Relaxed structures from a DFT study of these cases:
- a single Cu adatom on 4H-SiC(0001), with one H on each top Si atom
- a 2-atom Cu cluster on 4H-SiC(0001), with one H on each top Si atom
- a 3-atom Cu cluster on 4H-SiC(0001), with one H on each top Si atom
- a 4-atom Cu cluster on 4H-SiC(0001), with one H on each top Si atom
- a 5-atom Cu cluster on 4H-SiC(0001), with one H on each top Si atom
- a 6-atom Cu cluster on 4H-SiC(0001), with one H on each top Si atom

They can include metastable forms and reference structures, such as a clean host or a free molecule. Learned potentials proposed many of the starting structures, and made any amorphous part.

A slab (C48Cu3H24Si48, net moment 1 μB), relaxed in r2SCAN+rVV10 with the first 36 atoms held:
123
Lattice="10.6518 0 0 -5.3259 9.2248 0 0 0 29.3" pbc="T T F"
H 0 0 2
H 5.326 0 2
H 2.663 1.537 2
H 7.989 1.537 2
H 0 3.075 2
H 5.326 3.075 2
H -2.663 4.612 2
H 2.663 4.612 2
H 0 6.15 2
H 5.326 6.15 2
H -2.663 7.687 2
H 2.663 7.687 2
C 0 0 3.098
C 5.326 0 3.098
C 2.663 1.537 3.098
C 7.989 1.537 3.098
C 0 3.075 3.098
C 5.326 3.075 3.098
C -2.663 4.612 3.098
C 2.663 4.612 3.098
C 0 6.15 3.098
C 5.326 6.15 3.098
C -2.663 7.687 3.098
C 2.663 7.687 3.098
Si 3.551 0 3.729
Si 8.876 0 3.729
Si 0.888 1.537 3.729
Si 6.214 1.537 3.729
Si -1.775 3.075 3.729
Si 3.551 3.075 3.729
Si 0.888 4.612 3.729
Si 6.214 4.612 3.729
Si -1.775 6.15 3.729
Si 3.551 6.15 3.729
Si -4.438 7.687 3.729
Si 0.888 7.687 3.729
C 3.553 0 5.618
C 0.888 1.537 5.614
C 6.213 1.536 5.618
C -1.775 3.074 5.615
C 3.55 3.076 5.615
C 0.887 4.614 5.618
C 6.213 4.612 5.614
C -1.773 6.15 5.618
C 3.55 6.151 5.618
C -4.437 7.687 5.616
C 0.888 7.687 5.619
C 3.55 9.223 5.618
Si 0 -0.001 6.243
Si 2.663 1.538 6.243
Si 7.989 1.536 6.245
Si 0 3.074 6.242
Si 5.326 3.075 6.243
Si -2.663 4.612 6.242
Si 2.663 4.614 6.245
Si 5.326 6.15 6.243
Si -2.661 7.687 6.245
Si 0.002 6.152 6.25
Si 2.661 7.687 6.252
Si 0.002 9.223 6.251
C 0 0 8.125
C 2.663 1.538 8.124
C 7.989 1.536 8.127
C 0.001 3.074 8.123
C 5.326 3.075 8.124
C -2.664 4.612 8.123
C 2.663 4.614 8.127
C 0.002 6.153 8.14
C 5.326 6.15 8.124
C -2.661 7.687 8.127
C 2.66 7.687 8.141
C 0.002 9.222 8.141
Si 1.776 0 8.757
Si 7.103 0.003 8.78
Si -0.888 1.537 8.757
Si 4.439 1.537 8.761
Si 1.776 3.075 8.757
Si 7.101 3.074 8.757
Si -0.888 4.612 8.756
Si 4.438 4.612 8.757
Si 1.778 6.147 8.779
Si -3.55 6.15 8.757
Si -0.89 7.688 8.779
Si 4.437 7.687 8.763
C 1.776 0 10.647
C -0.887 1.537 10.648
C 4.441 1.533 10.642
C 1.775 3.074 10.649
C 7.101 3.076 10.649
C -0.887 4.614 10.636
C 4.438 4.613 10.647
C -3.55 6.149 10.649
C 4.432 7.687 10.645
C 7.109 0.013 10.689
C 1.782 6.138 10.689
C -0.9 7.687 10.69
Si 5.329 0.002 11.337
Si 2.665 1.538 11.258
Si 7.997 1.552 11.276
Si -0.002 3.075 11.257
Si 5.324 3.075 11.258
Si -2.662 4.611 11.257
Si 2.671 4.599 11.276
Si -0.002 6.145 11.317
Si 5.326 6.151 11.259
Si -2.678 7.687 11.276
Si 2.662 7.69 11.343
Si -5.324 9.223 11.259
H 0.018 0.002 12.749
H 2.664 1.543 12.75
H -0.009 3.076 12.748
H 5.318 3.086 12.749
H -2.656 4.606 12.748
H 8.006 1.567 12.771
H 2.679 4.589 12.771
H -0.408 5.433 12.844
H 5.335 6.149 12.75
H -2.691 7.689 12.771
H 4.926 0.786 12.874
H 3.567 7.734 12.886
Cu 0.272 6.592 13.564
Cu 2.238 7.727 13.607
Cu 0.271 8.861 13.598

A slab (C48Cu3H24Si48, net moment 1 μB), relaxed in r2SCAN+rVV10 with the first 36 atoms held:
123
Lattice="10.6518 0 0 -5.3259 9.2248 0 0 0 29.3" pbc="T T F"
H 0 0 2
H 5.326 0 2
H 2.663 1.537 2
H 7.989 1.537 2
H 0 3.075 2
H 5.326 3.075 2
H -2.663 4.612 2
H 2.663 4.612 2
H 0 6.15 2
H 5.326 6.15 2
H -2.663 7.687 2
H 2.663 7.687 2
C 0 0 3.098
C 5.326 0 3.098
C 2.663 1.537 3.098
C 7.989 1.537 3.098
C 0 3.075 3.098
C 5.326 3.075 3.098
C -2.663 4.612 3.098
C 2.663 4.612 3.098
C 0 6.15 3.098
C 5.326 6.15 3.098
C -2.663 7.687 3.098
C 2.663 7.687 3.098
Si 3.551 0 3.729
Si 8.876 0 3.729
Si 0.888 1.537 3.729
Si 6.214 1.537 3.729
Si -1.775 3.075 3.729
Si 3.551 3.075 3.729
Si 0.888 4.612 3.729
Si 6.214 4.612 3.729
Si -1.775 6.15 3.729
Si 3.551 6.15 3.729
Si -4.438 7.687 3.729
Si 0.888 7.687 3.729
C 3.55 0 5.617
C 8.876 -0.001 5.614
C 0.887 1.537 5.617
C 6.213 1.537 5.616
C -1.775 3.074 5.617
C 3.55 3.075 5.617
C 0.888 4.611 5.617
C 6.215 4.612 5.617
C -1.774 6.149 5.617
C 3.551 6.149 5.617
C -4.438 7.686 5.616
C 0.887 7.686 5.617
Si 5.325 -0.001 6.244
Si 2.662 1.538 6.245
Si 7.989 1.535 6.243
Si 0 3.074 6.248
Si 5.325 3.074 6.244
Si -2.662 4.612 6.245
Si 2.661 4.611 6.247
Si 0 6.147 6.247
Si 5.326 6.148 6.244
Si -2.663 7.685 6.244
Si 2.663 7.686 6.242
Si 5.325 9.223 6.242
C 2.661 1.538 8.13
C 7.988 1.534 8.124
C -0.001 3.073 8.134
C 5.324 3.073 8.127
C -2.661 4.611 8.13
C 2.66 4.61 8.133
C 0 6.146 8.133
C 5.326 6.147 8.127
C -2.663 7.684 8.127
C 2.663 7.687 8.124
C -0.001 9.223 8.127
C 5.324 9.222 8.124
Si 4.436 1.534 8.763
Si 9.762 1.533 8.761
Si 1.773 3.074 8.772
Si 7.101 3.071 8.755
Si -0.887 4.61 8.772
Si 4.436 4.611 8.762
Si 7.1 6.146 8.763
Si 1.776 6.15 8.763
Si -0.887 7.684 8.762
Si 4.437 7.684 8.759
Si -3.554 9.222 8.755
Si 1.774 9.221 8.759
C 7.101 3.067 10.64
C 4.433 4.609 10.648
C -0.887 7.681 10.648
C -3.557 9.22 10.64
C 4.435 1.533 10.659
C 9.76 1.529 10.651
C 1.769 3.063 10.671
C -0.894 4.601 10.671
C 7.099 6.144 10.659
C 1.777 6.152 10.666
C 4.437 7.682 10.652
C 1.772 9.221 10.652
Si 2.659 1.522 11.272
Si 7.986 1.534 11.265
Si -0.007 3.063 11.285
Si 5.331 3.072 11.261
Si 2.659 4.588 11.315
Si 7.978 4.601 11.272
Si -0.018 6.134 11.316
Si 5.32 6.144 11.266
Si -2.667 7.691 11.261
Si 2.664 7.688 11.271
Si -0.002 9.216 11.266
Si 5.325 9.22 11.265
H 2.649 1.486 12.762
H 7.981 1.538 12.755
H -0.028 3.026 12.777
H 5.371 3.074 12.75
H 3.343 3.981 12.804
H 7.952 4.574 12.762
H 5.304 6.135 12.76
H -0.89 6.423 12.804
H -2.686 7.726 12.75
H 2.665 7.69 12.766
H -5.321 9.219 12.755
H -0.001 9.199 12.76
Cu 2.288 4.771 13.576
Cu 0.322 5.905 13.577
Cu 1.403 5.508 15.575

A slab (C48Cu3H24Si48, net moment 1 μB), relaxed in r2SCAN+rVV10 with the first 36 atoms held:
123
Lattice="10.6518 0 0 -5.3259 9.2248 0 0 0 29.3" pbc="T T F"
H 0 0 2
H 5.326 0 2
H 2.663 1.537 2
H 7.989 1.537 2
H 0 3.075 2
H 5.326 3.075 2
H -2.663 4.612 2
H 2.663 4.612 2
H 0 6.15 2
H 5.326 6.15 2
H -2.663 7.687 2
H 2.663 7.687 2
C 0 0 3.098
C 5.326 0 3.098
C 2.663 1.537 3.098
C 7.989 1.537 3.098
C 0 3.075 3.098
C 5.326 3.075 3.098
C -2.663 4.612 3.098
C 2.663 4.612 3.098
C 0 6.15 3.098
C 5.326 6.15 3.098
C -2.663 7.687 3.098
C 2.663 7.687 3.098
Si 3.551 0 3.729
Si 8.876 0 3.729
Si 0.888 1.537 3.729
Si 6.214 1.537 3.729
Si -1.775 3.075 3.729
Si 3.551 3.075 3.729
Si 0.888 4.612 3.729
Si 6.214 4.612 3.729
Si -1.775 6.15 3.729
Si 3.551 6.15 3.729
Si -4.438 7.687 3.729
Si 0.888 7.687 3.729
C 3.55 0 5.616
C 8.874 0 5.615
C 0.889 1.539 5.615
C 6.212 1.536 5.618
C -1.775 3.075 5.617
C 3.552 3.076 5.618
C 0.889 4.614 5.617
C 6.215 4.611 5.617
C -1.774 6.148 5.618
C 3.551 6.15 5.617
C -4.437 7.686 5.615
C 0.886 7.688 5.618
Si 5.323 0 6.249
Si 10.65 0 6.234
Si 2.666 1.539 6.245
Si 7.987 1.538 6.244
Si 0.001 3.076 6.243
Si 5.327 3.073 6.25
Si -2.662 4.611 6.248
Si 2.664 4.613 6.248
Si 5.327 6.148 6.243
Si 0.001 6.151 6.25
Si -2.66 7.686 6.245
Si 2.661 7.686 6.244
C 5.32 0 8.133
C 10.648 0 8.111
C 2.667 1.539 8.129
C 7.987 1.539 8.127
C 0.001 3.077 8.126
C 5.328 3.073 8.136
C -2.662 4.611 8.135
C 2.664 4.613 8.135
C 5.328 6.147 8.126
C 0.002 6.152 8.136
C -2.659 7.685 8.129
C 2.661 7.686 8.127
Si 1.772 0 8.731
Si -0.886 1.538 8.746
Si 4.44 7.687 8.746
Si 7.09 0 8.756
Si 4.443 1.534 8.787
Si 1.776 3.075 8.763
Si 7.1 3.074 8.77
Si -0.886 4.614 8.768
Si 4.44 4.61 8.768
Si -3.55 6.15 8.763
Si 1.774 6.15 8.769
Si -0.882 7.691 8.787
C 1.761 0 10.612
C 7.084 0 10.635
C -0.88 1.537 10.637
C 4.446 7.688 10.637
C 4.438 1.54 10.683
C 1.773 3.075 10.66
C 7.1 3.071 10.677
C -0.887 4.609 10.66
C 4.439 4.616 10.66
C 7.099 6.15 10.66
C 1.774 6.153 10.677
C -0.888 7.684 10.683
Si 0 0 11.243
Si 2.659 1.52 11.241
Si 7.999 1.524 11.223
Si -2.667 7.705 11.241
Si 2.674 7.7 11.223
Si -0.001 3.073 11.271
Si 5.316 3.074 11.294
Si -2.659 4.614 11.282
Si 2.667 4.61 11.282
Si -0.009 6.15 11.294
Si 5.324 6.151 11.271
Si 5.298 0 11.48
H 0.025 0 12.74
H 8.093 1.5 12.79
H 2.5 1.551 12.788
H -0.008 3.053 12.762
H 5.316 3.1 12.784
H -2.657 4.625 12.773
H 2.668 4.6 12.772
H -0.01 6.124 12.784
H 5.317 6.172 12.762
H -2.822 7.678 12.788
H 2.768 7.724 12.79
Cu 7.33 -0.001 13.106
Cu 2.966 0.006 13.357
Cu 5.178 -0.001 13.795
H -1.48 9.224 14.745

A slab (C48Cu3H24Si48, net moment 1 μB), relaxed in PBEsol with the first 36 atoms held:
123
Lattice="10.6518 0 0 -5.3259 9.2248 0 0 0 29.3" pbc="T T F"
H 0 0 2
H 5.326 0 2
H 2.663 1.537 2
H 7.989 1.537 2
H 0 3.075 2
H 5.326 3.075 2
H -2.663 4.612 2
H 2.663 4.612 2
H 0 6.15 2
H 5.326 6.15 2
H -2.663 7.687 2
H 2.663 7.687 2
C 0 0 3.098
C 5.326 0 3.098
C 2.663 1.537 3.098
C 7.989 1.537 3.098
C 0 3.075 3.098
C 5.326 3.075 3.098
C -2.663 4.612 3.098
C 2.663 4.612 3.098
C 0 6.15 3.098
C 5.326 6.15 3.098
C -2.663 7.687 3.098
C 2.663 7.687 3.098
Si 3.551 0 3.729
Si 8.876 0 3.729
Si 0.888 1.537 3.729
Si 6.214 1.537 3.729
Si -1.775 3.075 3.729
Si 3.551 3.075 3.729
Si 0.888 4.612 3.729
Si 6.214 4.612 3.729
Si -1.775 6.15 3.729
Si 3.551 6.15 3.729
Si -4.438 7.687 3.729
Si 0.888 7.687 3.729
C 3.553 0 5.619
C 0.888 1.537 5.615
C 6.213 1.536 5.619
C -1.775 3.074 5.616
C 3.55 3.075 5.616
C 0.887 4.614 5.619
C 6.213 4.612 5.615
C -1.773 6.15 5.619
C 3.55 6.151 5.619
C -4.437 7.687 5.617
C 0.888 7.687 5.619
C 3.55 9.223 5.619
Si 0 0 6.245
Si 2.663 1.538 6.245
Si 7.989 1.537 6.246
Si 0 3.074 6.244
Si 5.326 3.075 6.245
Si -2.664 4.612 6.244
Si 2.663 4.613 6.246
Si 5.326 6.15 6.245
Si -2.661 7.687 6.246
Si 0.002 6.152 6.252
Si 2.661 7.687 6.253
Si 0.002 9.223 6.253
C 0 0 8.128
C 2.663 1.537 8.128
C 7.989 1.537 8.13
C 0.001 3.074 8.126
C 5.327 3.075 8.128
C 2.663 4.613 8.13
C 7.987 4.612 8.126
C 5.326 6.15 8.128
C 0.002 6.153 8.142
C -2.662 7.687 8.131
C 2.659 7.687 8.143
C 0.002 9.221 8.143
Si 1.776 -0.001 8.761
Si 7.103 0.003 8.783
Si -0.888 1.537 8.762
Si 4.439 1.536 8.763
Si 1.776 3.075 8.762
Si 7.102 3.074 8.762
Si -0.888 4.611 8.756
Si 4.438 4.612 8.761
Si 1.778 6.147 8.782
Si -3.55 6.15 8.762
Si -0.89 7.687 8.782
Si 4.437 7.687 8.764
C 4.441 1.531 10.646
C -0.887 4.613 10.635
C 4.431 7.687 10.646
C 1.776 -0.001 10.654
C 7.108 0.012 10.69
C -0.887 1.537 10.656
C 1.775 3.074 10.656
C 7.101 3.076 10.656
C 4.438 4.613 10.654
C 1.782 6.139 10.691
C 7.101 6.149 10.656
C -0.899 7.687 10.693
Si 5.33 0.003 11.339
Si 2.667 1.536 11.265
Si 7.997 1.55 11.284
Si -0.002 3.077 11.262
Si 5.323 3.074 11.264
Si -2.659 4.612 11.263
Si 2.67 4.6 11.284
Si -0.002 6.143 11.314
Si 5.323 6.152 11.265
Si -2.677 7.687 11.284
Si 2.663 7.691 11.344
Si 5.326 9.221 11.264
H 2.676 1.539 12.77
H 8.003 1.561 12.793
H -0.015 3.094 12.768
H 5.312 3.076 12.769
H -2.638 4.61 12.768
H 2.677 4.594 12.792
H 5.322 6.162 12.771
H -2.685 7.69 12.792
H -5.318 9.214 12.769
H 4.933 0.84 12.897
H -0.407 5.423 12.858
H 3.602 7.761 12.912
Cu 0.277 6.613 13.55
Cu 2.246 7.749 13.602
Cu 0.273 8.886 13.593

A slab (C48Cu3H24Si48, net moment 1 μB), relaxed in rev-vdW-DF2 with the first 36 atoms held:
123
Lattice="10.6518 0 0 -5.3259 9.2248 0 0 0 29.3" pbc="T T F"
H 0 0 2
H 5.326 0 2
H 2.663 1.537 2
H 7.989 1.537 2
H 0 3.075 2
H 5.326 3.075 2
H -2.663 4.612 2
H 2.663 4.612 2
H 0 6.15 2
H 5.326 6.15 2
H -2.663 7.687 2
H 2.663 7.687 2
C 0 0 3.098
C 5.326 0 3.098
C 2.663 1.537 3.098
C 7.989 1.537 3.098
C 0 3.075 3.098
C 5.326 3.075 3.098
C -2.663 4.612 3.098
C 2.663 4.612 3.098
C 0 6.15 3.098
C 5.326 6.15 3.098
C -2.663 7.687 3.098
C 2.663 7.687 3.098
Si 3.551 0 3.729
Si 8.876 0 3.729
Si 0.888 1.537 3.729
Si 6.214 1.537 3.729
Si -1.775 3.075 3.729
Si 3.551 3.075 3.729
Si 0.888 4.612 3.729
Si 6.214 4.612 3.729
Si -1.775 6.15 3.729
Si 3.551 6.15 3.729
Si -4.438 7.687 3.729
Si 0.888 7.687 3.729
C 3.553 0 5.626
C 0.888 1.537 5.621
C 6.213 1.535 5.626
C -1.776 3.074 5.623
C 3.55 3.076 5.623
C 0.887 4.614 5.626
C 6.213 4.612 5.621
C -1.773 6.15 5.626
C 3.55 6.152 5.626
C -4.436 7.687 5.623
C 0.888 7.687 5.626
C 3.55 9.223 5.626
Si 0 0 6.256
Si 2.663 1.538 6.256
Si 7.988 1.536 6.259
Si 0 3.074 6.256
Si 5.326 3.075 6.256
Si -2.663 4.612 6.256
Si 2.662 4.614 6.259
Si 5.327 6.15 6.256
Si 0.002 6.152 6.266
Si -2.66 7.687 6.259
Si 2.661 7.687 6.266
Si 0.002 9.222 6.266
C 0 -0.001 8.144
C 2.663 1.538 8.144
C 7.988 1.536 8.148
C 0.001 3.074 8.143
C 5.326 3.075 8.144
C 2.662 4.614 8.148
C 7.988 4.612 8.143
C 5.326 6.15 8.144
C -2.66 7.687 8.149
C 0.002 6.153 8.163
C 2.659 7.687 8.164
C 0.002 9.221 8.164
Si 1.776 0 8.782
Si 7.103 0.003 8.81
Si -0.888 1.537 8.782
Si 4.438 1.537 8.785
Si 1.776 3.075 8.783
Si 7.101 3.074 8.782
Si -0.888 4.611 8.781
Si 4.438 4.613 8.782
Si 1.777 6.147 8.809
Si -3.55 6.15 8.783
Si -0.89 7.687 8.809
Si 4.438 7.687 8.786
C 1.777 0 10.679
C 7.108 0.012 10.729
C -0.887 1.536 10.68
C 4.44 1.534 10.673
C 1.775 3.074 10.681
C 7.1 3.075 10.68
C -0.888 4.612 10.666
C 4.438 4.613 10.679
C -3.551 6.149 10.681
C 1.781 6.139 10.729
C -0.899 7.687 10.731
C 4.434 7.687 10.674
Si 2.664 1.538 11.298
Si 7.998 1.553 11.319
Si -0.002 3.074 11.296
Si 5.324 3.076 11.297
Si -2.662 4.611 11.296
Si 2.672 4.597 11.319
Si 5.326 6.151 11.298
Si -2.681 7.687 11.319
Si -5.324 9.223 11.297
Si 5.327 0.006 11.379
Si -0.004 6.141 11.361
Si 2.666 7.69 11.384
H 0.016 0.001 12.798
H 2.664 1.542 12.799
H 8.013 1.578 12.822
H -0.01 3.075 12.797
H 5.318 3.087 12.798
H -2.656 4.605 12.797
H 2.685 4.579 12.823
H 5.331 6.151 12.799
H -2.703 7.689 12.823
H 4.936 0.805 12.911
H -0.413 5.414 12.878
H 3.569 7.745 12.926
Cu 0.251 6.573 13.653
Cu 2.238 7.718 13.686
Cu 0.248 8.865 13.681

A slab (C48Cu3H24Si48, net moment 1 μB), relaxed in PBEsol with the first 36 atoms held:
123
Lattice="10.6518 0 0 -5.3259 9.2248 0 0 0 29.3" pbc="T T F"
H 0 0 2
H 5.326 0 2
H 2.663 1.537 2
H 7.989 1.537 2
H 0 3.075 2
H 5.326 3.075 2
H -2.663 4.612 2
H 2.663 4.612 2
H 0 6.15 2
H 5.326 6.15 2
H -2.663 7.687 2
H 2.663 7.687 2
C 0 0 3.098
C 5.326 0 3.098
C 2.663 1.537 3.098
C 7.989 1.537 3.098
C 0 3.075 3.098
C 5.326 3.075 3.098
C -2.663 4.612 3.098
C 2.663 4.612 3.098
C 0 6.15 3.098
C 5.326 6.15 3.098
C -2.663 7.687 3.098
C 2.663 7.687 3.098
Si 3.551 0 3.729
Si 8.876 0 3.729
Si 0.888 1.537 3.729
Si 6.214 1.537 3.729
Si -1.775 3.075 3.729
Si 3.551 3.075 3.729
Si 0.888 4.612 3.729
Si 6.214 4.612 3.729
Si -1.775 6.15 3.729
Si 3.551 6.15 3.729
Si -4.438 7.687 3.729
Si 0.888 7.687 3.729
C 3.55 0 5.618
C 8.877 0 5.615
C 0.888 1.538 5.618
C 6.214 1.537 5.617
C -1.775 3.075 5.618
C 3.55 3.075 5.617
C 0.887 4.612 5.618
C 6.214 4.612 5.618
C -1.774 6.15 5.617
C 3.551 6.149 5.618
C -4.438 7.687 5.617
C 0.888 7.687 5.618
Si -0.001 -0.001 6.245
Si 5.326 0 6.247
Si 2.663 1.538 6.248
Si 7.989 1.536 6.245
Si 0 3.075 6.249
Si 5.325 3.074 6.247
Si -2.662 4.613 6.248
Si 2.662 4.612 6.248
Si 0.001 6.149 6.248
Si 5.327 6.15 6.246
Si -2.663 7.686 6.247
Si 2.664 7.688 6.245
C 5.326 0 8.131
C 2.663 1.538 8.133
C 7.989 1.536 8.129
C 0 3.074 8.136
C 5.324 3.074 8.131
C -2.662 4.612 8.133
C 2.661 4.612 8.135
C 0.001 6.147 8.135
C 5.326 6.15 8.131
C -2.662 7.685 8.131
C 2.664 7.689 8.127
C 5.325 9.224 8.129
Si 4.438 1.536 8.768
Si 9.763 1.535 8.767
Si 1.774 3.074 8.774
Si 7.101 3.073 8.761
Si -0.887 4.611 8.774
Si 4.436 4.613 8.765
Si 7.101 6.148 8.768
Si 1.777 6.152 8.766
Si -0.885 7.686 8.765
Si 4.438 7.687 8.766
Si -3.552 9.224 8.761
Si 1.776 9.223 8.766
C 7.1 3.069 10.648
C -3.555 9.221 10.648
C 4.436 1.534 10.666
C 9.761 1.532 10.658
C 1.77 3.063 10.672
C -0.894 4.601 10.672
C 4.432 4.611 10.652
C 7.1 6.146 10.666
C 1.776 6.151 10.67
C -0.885 7.681 10.652
C 4.436 7.684 10.66
C 1.774 9.221 10.66
Si 2.659 1.524 11.28
Si 7.986 1.535 11.272
Si -0.004 3.067 11.293
Si 5.328 3.075 11.268
Si 2.658 4.588 11.314
Si 7.98 4.602 11.28
Si -0.018 6.132 11.315
Si 5.32 6.144 11.273
Si -2.663 7.689 11.268
Si 2.662 7.686 11.28
Si -0.002 9.216 11.273
Si 5.326 9.221 11.272
H 2.647 1.497 12.783
H 7.983 1.542 12.776
H -0.019 3.041 12.8
H 5.357 3.084 12.772
H 3.362 3.959 12.816
H 7.962 4.578 12.783
H 5.303 6.133 12.779
H -0.923 6.428 12.815
H -2.671 7.72 12.772
H 2.657 7.676 12.79
H -5.319 9.221 12.776
H -0.002 9.197 12.779
Cu 2.26 4.723 13.566
Cu 0.289 5.858 13.568
Cu 1.294 5.321 15.572

A slab (C48Cu3H24Si48, net moment 1 μB), relaxed in rev-vdW-DF2 with the first 36 atoms held:
123
Lattice="10.6518 0 0 -5.3259 9.2248 0 0 0 29.3" pbc="T T F"
H 0 0 2
H 5.326 0 2
H 2.663 1.537 2
H 7.989 1.537 2
H 0 3.075 2
H 5.326 3.075 2
H -2.663 4.612 2
H 2.663 4.612 2
H 0 6.15 2
H 5.326 6.15 2
H -2.663 7.687 2
H 2.663 7.687 2
C 0 0 3.098
C 5.326 0 3.098
C 2.663 1.537 3.098
C 7.989 1.537 3.098
C 0 3.075 3.098
C 5.326 3.075 3.098
C -2.663 4.612 3.098
C 2.663 4.612 3.098
C 0 6.15 3.098
C 5.326 6.15 3.098
C -2.663 7.687 3.098
C 2.663 7.687 3.098
Si 3.551 0 3.729
Si 8.876 0 3.729
Si 0.888 1.537 3.729
Si 6.214 1.537 3.729
Si -1.775 3.075 3.729
Si 3.551 3.075 3.729
Si 0.888 4.612 3.729
Si 6.214 4.612 3.729
Si -1.775 6.15 3.729
Si 3.551 6.15 3.729
Si -4.438 7.687 3.729
Si 0.888 7.687 3.729
C 3.55 0.001 5.625
C 8.876 -0.001 5.621
C 0.887 1.537 5.625
C 6.214 1.538 5.623
C -1.775 3.074 5.625
C 3.55 3.076 5.625
C 0.888 4.612 5.625
C 6.215 4.612 5.625
C -1.774 6.15 5.625
C 3.551 6.149 5.625
C -4.438 7.687 5.623
C 0.887 7.687 5.625
Si 5.326 0.001 6.258
Si 10.651 -0.001 6.257
Si 2.663 1.539 6.26
Si 7.989 1.536 6.257
Si 0 3.075 6.261
Si 5.326 3.075 6.259
Si -2.661 4.613 6.26
Si 2.662 4.613 6.262
Si 0.002 6.149 6.262
Si 5.327 6.15 6.258
Si -2.662 7.687 6.259
Si 2.663 7.687 6.257
C 5.325 0.001 8.148
C 7.989 1.535 8.145
C 5.325 3.075 8.148
C 5.328 6.15 8.148
C -2.662 7.686 8.149
C 2.664 7.689 8.146
C 5.325 9.223 8.145
C 2.662 1.54 8.15
C 0 3.074 8.154
C -2.66 4.612 8.15
C 2.661 4.612 8.156
C 0.001 6.148 8.156
Si 1.774 0 8.782
Si 7.101 -0.001 8.787
Si 4.437 1.538 8.79
Si 9.763 1.535 8.788
Si 1.774 3.075 8.798
Si 7.103 3.073 8.782
Si -0.886 4.611 8.799
Si 4.438 4.614 8.789
Si -3.549 6.149 8.79
Si 1.778 6.153 8.791
Si -0.885 7.688 8.789
Si 4.438 7.686 8.787
C 4.436 1.535 10.694
C 9.761 1.531 10.684
C 1.771 3.067 10.705
C 7.102 3.069 10.674
C -0.892 4.604 10.705
C 4.434 4.612 10.683
C 7.101 6.146 10.694
C 1.777 6.152 10.707
C -0.886 7.683 10.684
C 4.438 7.684 10.687
C -3.556 9.222 10.673
C 1.773 9.222 10.687
Si 2.659 1.524 11.314
Si 7.987 1.535 11.306
Si -0.006 3.064 11.327
Si 5.332 3.074 11.303
Si 7.98 4.601 11.314
Si 5.323 6.146 11.309
Si -2.667 7.692 11.303
Si 2.665 7.691 11.315
Si -0.001 9.219 11.309
Si 5.326 9.221 11.306
Si 2.662 4.588 11.354
Si -0.02 6.136 11.355
H 2.648 1.488 12.813
H 7.983 1.541 12.807
H -0.027 3.027 12.828
H 5.374 3.074 12.802
H 3.347 3.955 12.847
H 7.953 4.574 12.813
H 5.309 6.14 12.812
H -0.915 6.412 12.847
H -2.688 7.729 12.802
H 2.669 7.697 12.819
H -5.319 9.221 12.807
H 0 9.205 12.812
Cu 2.298 4.765 13.641
Cu 0.311 5.912 13.642
Cu 1.362 5.437 15.676

A slab (C48Cu4H24Si48), relaxed in r2SCAN+rVV10 with the first 36 atoms held:
124
Lattice="10.6518 0 0 -5.3259 9.2248 0 0 0 29.3" pbc="T T F"
H 0 0 2
H 5.326 0 2
H 2.663 1.537 2
H 7.989 1.537 2
H 0 3.075 2
H 5.326 3.075 2
H -2.663 4.612 2
H 2.663 4.612 2
H 0 6.15 2
H 5.326 6.15 2
H -2.663 7.687 2
H 2.663 7.687 2
C 0 0 3.098
C 5.326 0 3.098
C 2.663 1.537 3.098
C 7.989 1.537 3.098
C 0 3.075 3.098
C 5.326 3.075 3.098
C -2.663 4.612 3.098
C 2.663 4.612 3.098
C 0 6.15 3.098
C 5.326 6.15 3.098
C -2.663 7.687 3.098
C 2.663 7.687 3.098
Si 3.551 0 3.729
Si 8.876 0 3.729
Si 0.888 1.537 3.729
Si 6.214 1.537 3.729
Si -1.775 3.075 3.729
Si 3.551 3.075 3.729
Si 0.888 4.612 3.729
Si 6.214 4.612 3.729
Si -1.775 6.15 3.729
Si 3.551 6.15 3.729
Si -4.438 7.687 3.729
Si 0.888 7.687 3.729
C 3.552 0.001 5.616
C 0.889 1.536 5.617
C 6.214 1.537 5.617
C 3.55 3.076 5.619
C 8.877 3.073 5.616
C 0.887 4.612 5.618
C 6.213 4.611 5.615
C -1.775 6.149 5.616
C 3.55 6.149 5.618
C -4.438 7.687 5.616
C 0.888 7.686 5.618
C 3.551 9.223 5.619
Si 5.327 -0.001 6.244
Si 2.663 1.537 6.246
Si 7.988 1.535 6.245
Si 0 3.072 6.244
Si 5.325 3.073 6.245
Si 2.661 4.613 6.248
Si 7.988 4.609 6.241
Si 0 6.149 6.245
Si 5.326 6.149 6.243
Si -2.663 7.687 6.241
Si 2.662 7.684 6.248
Si 5.326 9.223 6.245
C 5.327 -0.001 8.127
C 2.663 1.537 8.131
C 7.988 1.534 8.131
C 0.001 3.07 8.127
C 5.324 3.073 8.129
C 2.66 4.614 8.137
C 7.986 4.607 8.122
C -0.002 6.147 8.13
C 5.327 6.148 8.126
C -2.664 7.687 8.122
C 2.663 7.682 8.137
C 5.326 9.222 8.13
Si 4.438 1.535 8.766
Si 9.764 1.534 8.766
Si 1.775 3.073 8.768
Si 7.099 3.071 8.762
Si -0.892 4.604 8.753
Si 4.439 4.611 8.764
Si -3.547 6.147 8.754
Si 1.77 6.149 8.773
Si -0.892 7.689 8.755
Si 4.441 7.684 8.764
Si -3.551 9.223 8.763
Si 1.775 9.221 8.765
C -0.893 4.598 10.639
C -3.539 6.146 10.639
C -0.893 7.693 10.643
C 4.439 1.536 10.659
C 9.765 1.533 10.659
C 1.776 3.072 10.663
C 7.1 3.071 10.654
C 4.442 4.612 10.651
C 1.76 6.148 10.693
C 4.444 7.681 10.659
C -3.551 9.223 10.654
C 1.777 9.22 10.661
Si -0.038 6.143 11.245
Si 2.664 1.534 11.278
Si 7.99 1.539 11.276
Si 0 3.073 11.277
Si 5.326 3.076 11.278
Si 2.674 4.605 11.286
Si 7.988 4.609 11.265
Si 5.344 6.143 11.267
Si -2.665 7.685 11.267
Si 2.675 7.686 11.269
Si -5.322 9.223 11.28
Si -0.002 9.222 11.275
H 2.663 1.53 12.768
H 7.985 1.538 12.766
H -0.01 3.092 12.769
H 5.327 3.083 12.768
H -2.656 4.617 12.757
H 2.703 4.62 12.786
H 5.36 6.142 12.772
H -0.243 6.15 12.762
H -2.662 7.677 12.757
H 2.72 8.036 12.805
H -5.321 9.217 12.77
H -0.005 9.212 12.766
Cu 2.81 6.733 13.66
Cu 0.664 5.799 14.154
Cu 4.657 6.157 14.972
Cu 2.469 5.579 15.571
